Relaxed point defects in Hf4TaN4 (I4/m)

Each is one defect in a periodic cell, named by the atoms that it adds and removes. Nearby atoms may have rearranged, and its site needn't be the most stable one. Unless it was free, the lattice is the bulk crystal's, which may come from another functional.

One interstitial Be atom (BeHf32N32Ta8), relaxed in r2SCAN with the lattice free:
73
Lattice="-7.0549 7.0549 0 7.0549 7.0549 0 0 -7.0549 -9.1113" pbc="T T T"
N -0.696 -4.924 -9.109
Hf -1.426 -2.825 -9.106
Hf 2.823 -1.427 -9.106
N 4.922 -0.697 -9.109
Ta 0 -0.002 -9.098
N -4.922 0.694 -9.109
Hf -2.823 1.424 -9.106
Hf 1.425 2.821 -9.106
N 0.695 4.92 -9.109
N -1.396 -2.827 -6.833
Hf 0.707 -2.122 -6.837
N 2.825 -1.398 -6.833
Hf -2.12 -0.709 -6.837
Hf -4.935 0.705 -6.84
Hf 2.12 0.705 -6.837
N -2.825 1.394 -6.833
N 4.229 1.394 -6.845
Hf -0.707 2.118 -6.837
Hf 6.347 2.118 -6.84
N -5.659 2.823 -6.845
N 1.396 2.823 -6.833
Ta -3.528 3.526 -6.839
Ta 3.527 3.526 -6.839
N -1.396 4.228 -6.845
Hf 0.707 4.933 -6.84
N 2.825 5.657 -6.845
Hf -2.12 6.346 -6.84
N 0.695 -2.135 -4.568
N -2.133 -0.697 -4.568
N 2.133 0.694 -4.568
Hf -2.84 1.424 -4.561
Hf 4.232 1.424 -4.571
N -0.696 2.131 -4.568
Hf -5.63 2.821 -4.571
Hf 1.426 2.838 -4.561
Hf -1.426 4.23 -4.571
Hf 5.629 4.213 -4.561
N 0.689 4.931 -4.566
Hf -4.215 5.627 -4.561
Hf 2.823 5.628 -4.571
N -2.122 6.364 -4.566
Ta 0 7.053 -4.579
N 2.122 7.742 -4.566
N -0.689 9.175 -4.566
Ta 0 -0.002 -4.507
Be 0 -0.002 -2.283
Hf 2.185 0.729 -2.283
N -2.858 1.397 -2.283
Hf -0.731 2.183 -2.283
N 1.398 2.856 -2.283
Ta -3.528 3.526 -2.283
Ta 3.527 3.526 -2.283
N 5.656 4.196 -2.283
N -1.425 4.264 -2.283
Hf -6.324 4.868 -2.283
Hf 0.687 4.962 -2.283
N 2.789 5.628 -2.283
N -4.198 5.654 -2.283
Hf 4.87 6.322 -2.283
Hf -2.091 6.366 -2.283
Hf 2.091 7.74 -2.283
N -2.789 8.478 -2.283
Hf -0.687 9.144 -2.283
N 1.425 9.842 -2.283
Ta 0 -0.002 -0.059
Hf 1.426 2.838 -0.005
N 0.689 4.931 0
Hf -4.215 5.627 -0.005
N -2.122 6.364 0
N 2.122 7.742 0
Hf 4.215 8.479 -0.005
N -0.689 9.175 0
Hf -1.426 11.268 -0.005
